Relaxed crystal structures

Ti7Ni3 (P63mc), relaxed in r2SCAN:
{"group": "P6_3mc", "cell": {"a": 8.276, "c": 5.241}, "sites": [["Ti", "2b", "1/3", "2/3", 0], ["Ti", "6c", 0.1363, 0.8637, 0.1659], ["Ti", "6c", 0.4606, 0.5394, 0.4591], ["Ni", "6c", 0.1895, 0.8105, 0.7248]]}

Ti7Ni3 (P4/mmm), relaxed in r2SCAN:
{"group": "P4/mmm", "cell": {"a": 2.983, "c": 16.534}, "sites": [["Ni", "1a", 0, 0, 0], ["Ti", "2h", 0.5, 0.5, 0.0925], ["Ti", "2g", 0, 0, 0.2019], ["Ni", "2h", 0.5, 0.5, 0.2947], ["Ti", "2g", 0, 0, 0.3862], ["Ti", "1d", 0.5, 0.5, 0.5]]}
